Relaxed structures: Cu7Cd

Hydrostatic pressure was applied to Cu7Cd. The atoms and the lattice relaxed at each pressure.

Cu7Cd (Fm-3m), relaxed in optB88-vdW (VASP):
{"group": "Fm-3m", "cell": {"a": 7.474}, "sites": [["Cd", "4b", 0, 0, 0.5], ["Cu", "4a", 0, 0, 0], ["Cu", "24d", 0, 0.25, 0.25]]}

Cu7Cd (Fm-3m), relaxed in OFR2 (VASP):
{"group": "Fm-3m", "cell": {"a": 7.343}, "sites": [["Cd", "4b", 0, 0, 0.5], ["Cu", "4a", 0, 0, 0], ["Cu", "24d", 0, 0.25, 0.25]]}

Cu7Cd (Fm-3m), at 5 GPa, relaxed in r2SCAN (VASP):
{"group": "Fm-3m", "cell": {"a": 7.305}, "sites": [["Cd", "4b", 0, 0, 0.5], ["Cu", "4a", 0, 0, 0], ["Cu", "24d", 0, 0.25, 0.25]]}

Cu7Cd (Fm-3m), at 5 GPa, relaxed in PBEsol (GPAW):
{"group": "Fm-3m", "cell": {"a": 7.279}, "sites": [["Cd", "4b", 0, 0, 0.5], ["Cu", "4a", 0, 0, 0], ["Cu", "24d", 0, 0.25, 0.25]]}

Cu7Cd (Fm-3m), at 5 GPa, relaxed in optB88-vdW (VASP):
{"group": "Fm-3m", "cell": {"a": 7.384}, "sites": [["Cd", "4b", 0, 0, 0.5], ["Cu", "4a", 0, 0, 0], ["Cu", "24d", 0, 0.25, 0.25]]}

Cu7Cd (Fm-3m), at 5 GPa, relaxed in OFR2 (VASP):
{"group": "Fm-3m", "cell": {"a": 7.27}, "sites": [["Cd", "4b", 0, 0, 0.5], ["Cu", "4a", 0, 0, 0], ["Cu", "24d", 0, 0.25, 0.25]]}

Cu7Cd (Fm-3m), at 10 GPa, relaxed in r2SCAN (VASP):
{"group": "Fm-3m", "cell": {"a": 7.237}, "sites": [["Cd", "4b", 0, 0, 0.5], ["Cu", "4a", 0, 0, 0], ["Cu", "24d", 0, 0.25, 0.25]]}

Cu7Cd (Fm-3m), at 10 GPa, relaxed in PBEsol (GPAW):
{"group": "Fm-3m", "cell": {"a": 7.213}, "sites": [["Cd", "4b", 0, 0, 0.5], ["Cu", "4a", 0, 0, 0], ["Cu", "24d", 0, 0.25, 0.25]]}

Cu7Cd (Fm-3m), at 10 GPa, relaxed in optB88-vdW (VASP):
{"group": "Fm-3m", "cell": {"a": 7.308}, "sites": [["Cd", "4b", 0, 0, 0.5], ["Cu", "4a", 0, 0, 0], ["Cu", "24d", 0, 0.25, 0.25]]}

Cu7Cd (Fm-3m), at 10 GPa, relaxed in OFR2 (VASP):
{"group": "Fm-3m", "cell": {"a": 7.205}, "sites": [["Cd", "4b", 0, 0, 0.5], ["Cu", "4a", 0, 0, 0], ["Cu", "24d", 0, 0.25, 0.25]]}

Cu7Cd (Fm-3m), at 20 GPa, relaxed in r2SCAN (VASP):
{"group": "Fm-3m", "cell": {"a": 7.125}, "sites": [["Cd", "4b", 0, 0, 0.5], ["Cu", "4a", 0, 0, 0], ["Cu", "24d", 0, 0.25, 0.25]]}

Cu7Cd (Fm-3m), at 20 GPa, relaxed in PBEsol (GPAW):
{"group": "Fm-3m", "cell": {"a": 7.104}, "sites": [["Cd", "4b", 0, 0, 0.5], ["Cu", "4a", 0, 0, 0], ["Cu", "24d", 0, 0.25, 0.25]]}

Cu7Cd (Fm-3m), at 20 GPa, relaxed in optB88-vdW (VASP):
{"group": "Fm-3m", "cell": {"a": 7.184}, "sites": [["Cd", "4b", 0, 0, 0.5], ["Cu", "4a", 0, 0, 0], ["Cu", "24d", 0, 0.25, 0.25]]}

Cu7Cd (Fm-3m), at 20 GPa, relaxed in OFR2 (VASP):
{"group": "Fm-3m", "cell": {"a": 7.095}, "sites": [["Cd", "4b", 0, 0, 0.5], ["Cu", "4a", 0, 0, 0], ["Cu", "24d", 0, 0.25, 0.25]]}
